Relaxed surfaces of InNb6Te8 (R-3)

Miller indices refer to the conventional cell with roughly a = 10.4 Å, c = 13.0 Å. A slab's termination, or an adsorbate's site, needn't be the most stable one. Unless it was free, the lattice is the bulk crystal's, which may come from another functional.

A (10-11) slab (2 In, 12 Nb and 16 Te atoms), relaxed in r2SCAN with the first 13 atoms held:
30
Lattice="7.4202 0 0 -0.2851 7.4147 0 0 0 28.7306" pbc="T T F"
Nb 4.12 1.857 11.458
Nb 1.412 3.505 11.726
Te 5.169 6.71 11.839
Te 6.221 3.169 12.974
Nb 3.687 4.551 13.095
Te 1.3 5.89 13.066
Te 2.643 2.069 13.931
In 7.135 0.274 14.8
Te 3.922 5.895 15.668
Te 5.265 2.074 16.534
Nb 2.878 3.413 16.504
Te 0.343 4.794 16.625
Te 1.396 1.253 17.76
In 6.83 6.974 7.537
Te 4.108 5.621 8.28
Te 5.497 1.883 8.992
Te 0.652 4.627 9.254
Nb 3.132 3.209 9.416
Te 1.619 0.995 10.356
Nb 5.479 4.23 10.463
Nb 2.763 5.996 10.782
Nb 5.213 4.452 17.86
Nb 2.472 6.19 18.106
Nb 3.826 1.874 18.852
Nb 1.064 3.748 19.099
Te 5.026 6.968 19.153
Nb 3.483 4.804 20.1
Te 5.942 3.293 20.316
Te 1.063 6.091 20.554
Te 2.462 2.417 21.207

A (10-11) slab (2 In, 12 Nb and 16 Te atoms), relaxed in r2SCAN with the first 15 atoms held:
30
Lattice="7.4202 0 0 -0.2851 7.4147 0 0 0 28.7306" pbc="T T F"
Te 2.462 2.417 6.273
Te 1.063 6.091 6.927
Te 5.942 3.293 7.165
Nb 3.483 4.804 7.381
Te 5.026 6.968 8.328
Nb 1.064 3.748 8.382
Nb 3.826 1.874 8.628
Nb 2.472 6.19 9.374
Nb 5.213 4.452 9.621
Te 1.396 1.253 9.72
Te 5.265 2.074 10.947
Te 0.343 4.794 10.856
Nb 2.878 3.413 10.976
Te 3.922 5.895 11.812
In 7.135 0.274 12.681
Te 2.588 2.171 13.575
Te 6.177 3.149 14.508
Te 1.32 6.032 14.493
Nb 3.73 4.62 14.703
Te 5.309 6.889 15.514
Nb 1.304 3.601 15.666
Nb 4.072 1.809 15.948
Nb 2.88 6.336 16.708
Nb 5.612 4.448 16.933
Te 1.631 1.24 17.254
Nb 3.163 3.556 17.807
Te 0.723 4.915 18.141
Te 5.486 2.084 18.364
Te 4.277 5.814 19.115
In 6.964 7.298 19.878

A (10-11) slab with H added as an adsorbate (1 H, 2 In, 12 Nb and 16 Te atoms), relaxed in r2SCAN with the first 15 atoms held:
31
Lattice="7.4202 0 0 -0.2851 7.4147 0 0 0 28.7306" pbc="T T F"
Te 2.462 2.417 6.273
Te 1.063 6.091 6.927
Te 5.942 3.293 7.165
Nb 3.483 4.804 7.381
Te 5.026 6.968 8.328
Nb 1.064 3.748 8.382
Nb 3.826 1.874 8.628
Nb 2.472 6.19 9.374
Nb 5.213 4.452 9.621
Te 1.396 1.253 9.72
Te 5.265 2.074 10.947
Te 0.343 4.794 10.856
Nb 2.878 3.413 10.976
Te 3.922 5.895 11.812
In 7.135 0.274 12.681
Te 2.619 2.211 13.674
Te 6.163 3.167 14.549
Te 1.367 6.12 14.459
Nb 3.737 4.679 14.712
Te 5.357 6.915 15.447
Nb 1.32 3.699 15.677
Nb 4.134 1.792 16.143
Nb 2.869 6.531 16.71
Nb 5.554 4.527 16.915
Te 1.52 1.388 17.281
H 4.131 0.515 17.475
Nb 3.099 3.696 17.826
Te 0.686 5.085 18.102
Te 5.443 2.315 18.56
Te 4.251 5.925 19.113
In 7.292 0.048 19.904

A (10-11) slab with O2H added as an adsorbate (1 H, 2 In, 12 Nb, 2 O and 16 Te atoms), relaxed in r2SCAN with the first 15 atoms held:
33
Lattice="7.4202 0 0 -0.2851 7.4147 0 0 0 28.7306" pbc="T T F"
Te 2.462 2.417 6.273
Te 1.063 6.091 6.927
Te 5.942 3.293 7.165
Nb 3.483 4.804 7.381
Te 5.026 6.968 8.328
Nb 1.064 3.748 8.382
Nb 3.826 1.874 8.628
Nb 2.472 6.19 9.374
Nb 5.213 4.452 9.621
Te 1.396 1.253 9.72
Te 5.265 2.074 10.947
Te 0.343 4.794 10.856
Nb 2.878 3.413 10.976
Te 3.922 5.895 11.812
In 7.135 0.274 12.681
Te 2.564 2.117 13.557
Te 1.235 5.861 14.364
Te 6.12 3.086 14.554
Nb 3.672 4.568 14.614
Te 5.227 6.766 15.569
Nb 1.283 3.533 15.727
Nb 4.031 1.695 16.019
Nb 2.731 6.15 16.656
Te 1.475 1.023 16.959
Nb 5.451 4.311 16.995
Nb 3.054 3.202 18.063
Te 0.596 4.767 18.144
Te 5.587 1.895 18.314
Te 4.07 5.66 19.085
O 2.55 2.23 19.805
In 1.692 0.155 20.276
H 4.292 2.08 20.6
O 3.414 2.194 21.013
